Relaxed structures from a DFT study of C2 adsorbed on Si-terminated IrSi(011) (axes b < a < c)

They can include metastable forms and reference structures, such as a clean host or a free molecule. Learned potentials proposed many of the starting structures, and made any amorphous part.

A slab (C2Ir48Si48), relaxed in rev-vdW-DF2 with the first 48 atoms held:
98
Lattice="13.176 0 0 -5.5698 11.9409 0 0 0 22.5" pbc="T T F"
Si 6.923 2.416 6
Si -0.296 2.818 6
Si 2.237 5.401 6
Si 8.194 5.803 6
Si -2.449 8.386 6
Si 3.507 8.788 6
Si 6.04 11.371 6
Si -1.179 11.774 6
Ir 0.398 0.6 6.788
Ir 4.62 2.107 6.788
Ir 8.888 3.585 6.788
Ir -0.066 5.092 6.788
Ir 4.201 6.571 6.788
Ir 8.423 8.078 6.788
Ir -0.485 9.556 6.788
Ir 3.737 11.063 6.788
Ir 6.696 0.194 7.05
Ir 10.963 1.672 7.05
Ir 2.009 3.179 7.05
Ir 6.277 4.657 7.05
Ir -2.677 6.164 7.05
Ir 1.59 7.643 7.05
Ir 5.812 9.15 7.05
Ir -3.096 10.628 7.05
Si 2.703 0.961 7.837
Si 8.66 1.364 7.837
Si 11.193 3.947 7.837
Si 3.973 4.349 7.837
Si 6.506 6.932 7.837
Si -0.713 7.334 7.837
Si 1.82 9.917 7.837
Si 7.777 10.319 7.837
Si 12.434 0.724 8.916
Si 5.215 1.126 8.916
Si 7.747 3.709 8.916
Si 0.528 4.111 8.916
Si 3.061 6.694 8.916
Si 9.018 7.096 8.916
Si -1.625 9.68 8.916
Si 4.331 10.082 8.916
Ir 10.131 0.415 9.704
Ir 1.222 1.894 9.704
Ir 5.444 3.401 9.704
Ir 9.712 4.879 9.704
Ir 0.758 6.386 9.704
Ir 5.025 7.864 9.704
Ir -3.929 9.371 9.704
Ir 0.339 10.849 9.704
Ir 7.53 1.508 9.916
Ir -1.379 2.981 9.91
Ir 2.837 4.49 9.92
Ir -1.845 7.477 9.916
Ir 2.432 8.959 9.917
Ir 6.641 10.464 9.918
Ir -2.258 11.935 9.914
Ir 7.122 5.976 9.964
Si 4.832 5.639 10.725
Si 0.135 8.627 10.75
Si 3.49 2.284 10.756
Si 9.477 2.666 10.79
Si -1.172 5.259 10.756
Si 7.309 8.269 10.754
Si 2.63 11.233 10.754
Si -4.547 11.613 10.752
Si 6.126 2.497 11.832
Si 0.13 2.173 11.883
Si 8.653 5.159 11.87
Si 1.474 5.503 11.887
Si 3.941 8.134 11.885
Si -3.213 8.506 11.885
Si -0.762 11.121 11.88
Si 5.265 11.479 11.886
Ir 6.869 0.318 12.581
Ir 10.967 1.903 12.554
Ir 6.365 4.811 12.59
Ir -2.502 6.29 12.613
Ir 1.64 7.849 12.587
Ir 5.971 9.269 12.625
Ir -3.069 10.835 12.619
Ir 2.169 3.292 12.655
Ir 4.205 1.367 12.775
Ir -0.467 4.361 12.829
Ir 3.725 5.849 12.759
Ir 8.015 7.341 12.796
Ir -0.975 8.881 12.82
Ir 3.328 10.33 12.83
Ir 7.491 11.867 12.801
Ir 8.417 2.933 13.156
Si 9.118 0.67 13.439
Si 1.865 1.081 13.432
Si -0.239 6.649 13.418
Si 5.667 7.04 13.418
Si 8.229 9.621 13.416
Si 0.997 10.043 13.429
Si 10.426 4.093 13.482
Si 4.366 3.635 13.61
C 7.003 3.477 14.393
C 5.817 3.832 14.724

A slab (C2Ir48Si48), relaxed in rev-vdW-DF2 with the first 48 atoms held:
98
Lattice="13.176 0 0 -5.5698 11.9409 0 0 0 22.5" pbc="T T F"
Si 6.923 2.416 6
Si -0.296 2.818 6
Si 2.237 5.401 6
Si 8.194 5.803 6
Si -2.449 8.386 6
Si 3.507 8.788 6
Si 6.04 11.371 6
Si -1.179 11.774 6
Ir 0.398 0.6 6.788
Ir 4.62 2.107 6.788
Ir 8.888 3.585 6.788
Ir -0.066 5.092 6.788
Ir 4.201 6.571 6.788
Ir 8.423 8.078 6.788
Ir -0.485 9.556 6.788
Ir 3.737 11.063 6.788
Ir 6.696 0.194 7.05
Ir 10.963 1.672 7.05
Ir 2.009 3.179 7.05
Ir 6.277 4.657 7.05
Ir -2.677 6.164 7.05
Ir 1.59 7.643 7.05
Ir 5.812 9.15 7.05
Ir -3.096 10.628 7.05
Si 2.703 0.961 7.837
Si 8.66 1.364 7.837
Si 11.193 3.947 7.837
Si 3.973 4.349 7.837
Si 6.506 6.932 7.837
Si -0.713 7.334 7.837
Si 1.82 9.917 7.837
Si 7.777 10.319 7.837
Si 12.434 0.724 8.916
Si 5.215 1.126 8.916
Si 7.747 3.709 8.916
Si 0.528 4.111 8.916
Si 3.061 6.694 8.916
Si 9.018 7.096 8.916
Si -1.625 9.68 8.916
Si 4.331 10.082 8.916
Ir 10.131 0.415 9.704
Ir 1.222 1.894 9.704
Ir 5.444 3.401 9.704
Ir 9.712 4.879 9.704
Ir 0.758 6.386 9.704
Ir 5.025 7.864 9.704
Ir -3.929 9.371 9.704
Ir 0.339 10.849 9.704
Ir -1.377 2.972 9.919
Ir 2.837 4.505 9.904
Ir 7.109 5.959 9.903
Ir -1.85 7.475 9.916
Ir 2.424 8.942 9.911
Ir 6.642 10.458 9.913
Ir 3.344 0.046 9.996
Ir 7.517 1.477 9.971
Si 3.507 2.333 10.713
Si 9.52 2.644 10.744
Si -1.173 5.256 10.734
Si 7.309 8.237 10.739
Si 0.146 8.608 10.732
Si 2.629 11.212 10.743
Si -4.556 11.609 10.736
Si 4.817 5.641 10.761
Si 6.134 2.494 11.836
Si 0.106 2.119 11.881
Si 8.577 5.105 11.881
Si 1.452 5.446 11.886
Si 3.897 8.106 11.889
Si -3.25 8.436 11.885
Si -0.721 11.027 11.857
Si 5.237 11.449 11.873
Ir 10.982 1.838 12.613
Ir 2.186 3.222 12.556
Ir 6.271 4.821 12.573
Ir -2.534 6.231 12.576
Ir 1.604 7.788 12.59
Ir 5.942 9.233 12.573
Ir -3.101 10.757 12.56
Ir 4.162 1.211 12.725
Ir 8.369 2.863 12.777
Ir -0.498 4.304 12.783
Ir 3.672 5.845 12.827
Ir 7.979 7.294 12.796
Ir -0.993 8.825 12.783
Ir 3.272 10.319 12.811
Ir 7.476 11.818 12.788
Ir 6.782 0.329 13.039
Si 1.834 1.033 13.44
Si 10.33 4.027 13.419
Si -0.279 6.575 13.409
Si 5.65 7.013 13.42
Si 8.206 9.575 13.406
Si 9.149 0.632 13.463
Si 0.981 9.929 13.486
Si 4.372 3.65 13.579
C 5.737 1.319 14.342
C 4.894 2.242 14.657

A slab (C2Ir48Si48), relaxed in rev-vdW-DF2 with the first 48 atoms held:
98
Lattice="13.176 0 0 -5.5698 11.9409 0 0 0 22.5" pbc="T T F"
Si 6.923 2.416 6
Si -0.296 2.818 6
Si 2.237 5.401 6
Si 8.194 5.803 6
Si -2.449 8.386 6
Si 3.507 8.788 6
Si 6.04 11.371 6
Si -1.179 11.774 6
Ir 0.398 0.6 6.788
Ir 4.62 2.107 6.788
Ir 8.888 3.585 6.788
Ir -0.066 5.092 6.788
Ir 4.201 6.571 6.788
Ir 8.423 8.078 6.788
Ir -0.485 9.556 6.788
Ir 3.737 11.063 6.788
Ir 6.696 0.194 7.05
Ir 10.963 1.672 7.05
Ir 2.009 3.179 7.05
Ir 6.277 4.657 7.05
Ir -2.677 6.164 7.05
Ir 1.59 7.643 7.05
Ir 5.812 9.15 7.05
Ir -3.096 10.628 7.05
Si 2.703 0.961 7.837
Si 8.66 1.364 7.837
Si 11.193 3.947 7.837
Si 3.973 4.349 7.837
Si 6.506 6.932 7.837
Si -0.713 7.334 7.837
Si 1.82 9.917 7.837
Si 7.777 10.319 7.837
Si 12.434 0.724 8.916
Si 5.215 1.126 8.916
Si 7.747 3.709 8.916
Si 0.528 4.111 8.916
Si 3.061 6.694 8.916
Si 9.018 7.096 8.916
Si -1.625 9.68 8.916
Si 4.331 10.082 8.916
Ir 10.131 0.415 9.704
Ir 1.222 1.894 9.704
Ir 5.444 3.401 9.704
Ir 9.712 4.879 9.704
Ir 0.758 6.386 9.704
Ir 5.025 7.864 9.704
Ir -3.929 9.371 9.704
Ir 0.339 10.849 9.704
Ir 3.321 0.003 9.904
Ir 7.524 1.497 9.918
Ir -1.376 2.979 9.902
Ir 2.841 4.494 9.92
Ir 7.127 5.991 9.925
Ir -1.851 7.473 9.923
Ir 2.438 8.954 9.913
Ir 6.637 10.45 9.97
Si 3.514 2.274 10.744
Si 9.503 2.658 10.726
Si 4.831 5.641 10.704
Si 0.141 8.622 10.734
Si -4.526 11.607 10.7
Si -1.191 5.258 10.75
Si 7.302 8.254 10.809
Si 2.63 11.223 10.762
Si 0.111 2.168 11.872
Si 6.139 2.458 11.876
Si 8.606 5.139 11.88
Si 1.397 5.469 11.864
Si 3.977 8.116 11.9
Si -3.267 8.46 11.893
Si -0.727 11.092 11.87
Si 5.247 11.408 11.881
Ir 10.979 1.837 12.543
Ir 6.29 4.804 12.527
Ir -3.023 10.829 12.54
Ir 6.866 0.272 12.625
Ir 2.157 3.267 12.589
Ir -2.535 6.264 12.625
Ir 1.623 7.81 12.569
Ir 3.631 5.809 12.731
Ir 7.491 11.841 12.724
Ir 4.204 1.332 12.799
Ir 8.377 2.872 12.784
Ir -0.504 4.333 12.817
Ir -0.996 8.842 12.786
Ir 6.008 9.251 12.761
Ir 3.323 10.285 12.83
Ir 7.968 7.308 12.889
Si 9.118 0.638 13.422
Si 1.851 1.062 13.395
Si 4.421 3.602 13.405
Si 10.339 4.032 13.416
Si -0.27 6.622 13.423
Si 0.982 9.99 13.42
Si 5.527 6.792 13.535
Si 8.385 9.796 13.54
C 6.367 7.951 14.607
C 7.462 8.685 14.607

A slab (C2Ir48Si48), relaxed in rev-vdW-DF2 with the first 48 atoms held:
98
Lattice="13.176 0 0 -5.5698 11.9409 0 0 0 22.5" pbc="T T F"
Si 6.923 2.416 6
Si -0.296 2.818 6
Si 2.237 5.401 6
Si 8.194 5.803 6
Si -2.449 8.386 6
Si 3.507 8.788 6
Si 6.04 11.371 6
Si -1.179 11.774 6
Ir 0.398 0.6 6.788
Ir 4.62 2.107 6.788
Ir 8.888 3.585 6.788
Ir -0.066 5.092 6.788
Ir 4.201 6.571 6.788
Ir 8.423 8.078 6.788
Ir -0.485 9.556 6.788
Ir 3.737 11.063 6.788
Ir 6.696 0.194 7.05
Ir 10.963 1.672 7.05
Ir 2.009 3.179 7.05
Ir 6.277 4.657 7.05
Ir -2.677 6.164 7.05
Ir 1.59 7.643 7.05
Ir 5.812 9.15 7.05
Ir -3.096 10.628 7.05
Si 2.703 0.961 7.837
Si 8.66 1.364 7.837
Si 11.193 3.947 7.837
Si 3.973 4.349 7.837
Si 6.506 6.932 7.837
Si -0.713 7.334 7.837
Si 1.82 9.917 7.837
Si 7.777 10.319 7.837
Si 12.434 0.724 8.916
Si 5.215 1.126 8.916
Si 7.747 3.709 8.916
Si 0.528 4.111 8.916
Si 3.061 6.694 8.916
Si 9.018 7.096 8.916
Si -1.625 9.68 8.916
Si 4.331 10.082 8.916
Ir 10.131 0.415 9.704
Ir 1.222 1.894 9.704
Ir 5.444 3.401 9.704
Ir 9.712 4.879 9.704
Ir 0.758 6.386 9.704
Ir 5.025 7.864 9.704
Ir -3.929 9.371 9.704
Ir 0.339 10.849 9.704
Ir 3.324 0.02 9.924
Ir 7.522 1.502 9.923
Ir -1.365 2.983 9.913
Ir 7.124 5.973 9.904
Ir -1.849 7.467 9.918
Ir 2.427 8.949 9.902
Ir 6.644 10.464 9.92
Ir 2.834 4.479 9.97
Si 9.514 2.651 10.734
Si 4.846 5.636 10.699
Si 7.318 8.244 10.744
Si 0.13 8.628 10.726
Si -4.542 11.612 10.703
Si 3.499 2.283 10.808
Si -1.173 5.252 10.761
Si 2.612 11.228 10.751
Si 0.174 2.145 11.9
Si 6.105 2.488 11.893
Si 8.645 5.121 11.87
Si 1.443 5.437 11.882
Si 3.914 8.138 11.872
Si -3.234 8.428 11.876
Si -0.768 11.109 11.88
Si 5.2 11.438 11.863
Ir 6.349 4.857 12.538
Ir 1.605 7.807 12.542
Ir -3.084 10.773 12.526
Ir 6.838 0.292 12.626
Ir 10.996 1.838 12.567
Ir -2.507 6.241 12.625
Ir 5.96 9.236 12.589
Ir 3.688 5.869 12.723
Ir 7.433 11.779 12.73
Ir 8.377 2.871 12.785
Ir 2.205 3.28 12.762
Ir -0.481 4.313 12.83
Ir 8.007 7.301 12.799
Ir -0.996 8.842 12.783
Ir 3.299 10.302 12.817
Ir 4.164 1.336 12.887
Si 9.102 0.65 13.423
Si 10.354 4.018 13.42
Si -0.255 6.608 13.422
Si 5.653 7.031 13.395
Si 8.223 9.571 13.405
Si 0.966 10.002 13.416
Si 1.723 0.82 13.534
Si 4.582 3.824 13.54
C 2.563 1.979 14.605
C 3.658 2.713 14.606

A slab (C2Ir48Si48), relaxed in rev-vdW-DF2 with the first 48 atoms held:
98
Lattice="13.176 0 0 -5.5698 11.9409 0 0 0 22.5" pbc="T T F"
Si 6.923 2.416 6
Si -0.296 2.818 6
Si 2.237 5.401 6
Si 8.194 5.803 6
Si -2.449 8.386 6
Si 3.507 8.788 6
Si 6.04 11.371 6
Si -1.179 11.774 6
Ir 0.398 0.6 6.788
Ir 4.62 2.107 6.788
Ir 8.888 3.585 6.788
Ir -0.066 5.092 6.788
Ir 4.201 6.571 6.788
Ir 8.423 8.078 6.788
Ir -0.485 9.556 6.788
Ir 3.737 11.063 6.788
Ir 6.696 0.194 7.05
Ir 10.963 1.672 7.05
Ir 2.009 3.179 7.05
Ir 6.277 4.657 7.05
Ir -2.677 6.164 7.05
Ir 1.59 7.643 7.05
Ir 5.812 9.15 7.05
Ir -3.096 10.628 7.05
Si 2.703 0.961 7.837
Si 8.66 1.364 7.837
Si 11.193 3.947 7.837
Si 3.973 4.349 7.837
Si 6.506 6.932 7.837
Si -0.713 7.334 7.837
Si 1.82 9.917 7.837
Si 7.777 10.319 7.837
Si 12.434 0.724 8.916
Si 5.215 1.126 8.916
Si 7.747 3.709 8.916
Si 0.528 4.111 8.916
Si 3.061 6.694 8.916
Si 9.018 7.096 8.916
Si -1.625 9.68 8.916
Si 4.331 10.082 8.916
Ir 10.131 0.415 9.704
Ir 1.222 1.894 9.704
Ir 5.444 3.401 9.704
Ir 9.712 4.879 9.704
Ir 0.758 6.386 9.704
Ir 5.025 7.864 9.704
Ir -3.929 9.371 9.704
Ir 0.339 10.849 9.704
Ir 7.524 1.506 9.909
Ir -1.382 2.964 9.923
Ir 2.837 4.487 9.916
Ir 7.116 5.96 9.924
Ir -1.851 7.465 9.902
Ir 2.415 8.94 9.916
Ir 6.631 10.45 9.895
Ir -2.271 11.92 9.918
Si 3.51 2.262 10.723
Si -1.169 5.248 10.72
Si 4.819 5.625 10.738
Si 7.359 8.235 10.714
Si 0.119 8.616 10.738
Si 2.621 11.233 10.713
Si 9.51 2.642 10.761
Si -4.581 11.607 10.781
Si -3.247 8.445 11.834
Si 5.237 11.485 11.829
Si 0.076 2.041 11.897
Si 6.127 2.475 11.874
Si 8.574 5.102 11.885
Si 1.426 5.444 11.878
Si 3.817 8.043 11.854
Si -0.793 11.063 11.863
Ir 2.128 3.211 12.55
Ir -2.553 6.232 12.548
Ir 5.836 9.171 12.45
Ir 6.823 0.26 12.562
Ir 6.274 4.807 12.587
Ir 1.561 7.781 12.594
Ir -3.087 10.749 12.586
Ir 10.953 1.829 12.651
Ir 4.181 1.314 12.779
Ir 8.352 2.862 12.81
Ir -0.515 4.29 12.769
Ir 3.664 5.826 12.798
Ir 7.993 7.347 12.805
Ir -1.016 8.822 12.799
Ir 3.276 10.288 12.753
Ir 7.503 11.784 12.886
Si 9.072 0.609 13.415
Si 1.877 1.004 13.449
Si 4.387 3.582 13.406
Si 10.331 4.031 13.425
Si -0.306 6.562 13.414
Si 5.672 6.966 13.398
Si 0.958 9.991 13.412
Si 8.563 9.45 13.814
C 6.491 10.044 14.059
C 7.367 10.38 14.957
